Relaxed crystal structures

Na2FeRuO6 (R3), relaxed in r2SCAN:
{"group": "R3", "cell": {"a": 5.082, "c": 15.496}, "sites": [["Na", "3a", 0, 0, 0.358], ["Na", "3a", 0, 0, 0.6396], ["Fe", "3a", 0, 0, 0.1621], ["Ru", "3a", 0, 0, 0.8365], ["O", "9b", 0.3147, 0.0418, 0.2331], ["O", "9b", 0.6602, 0.942, 0.7648]]}
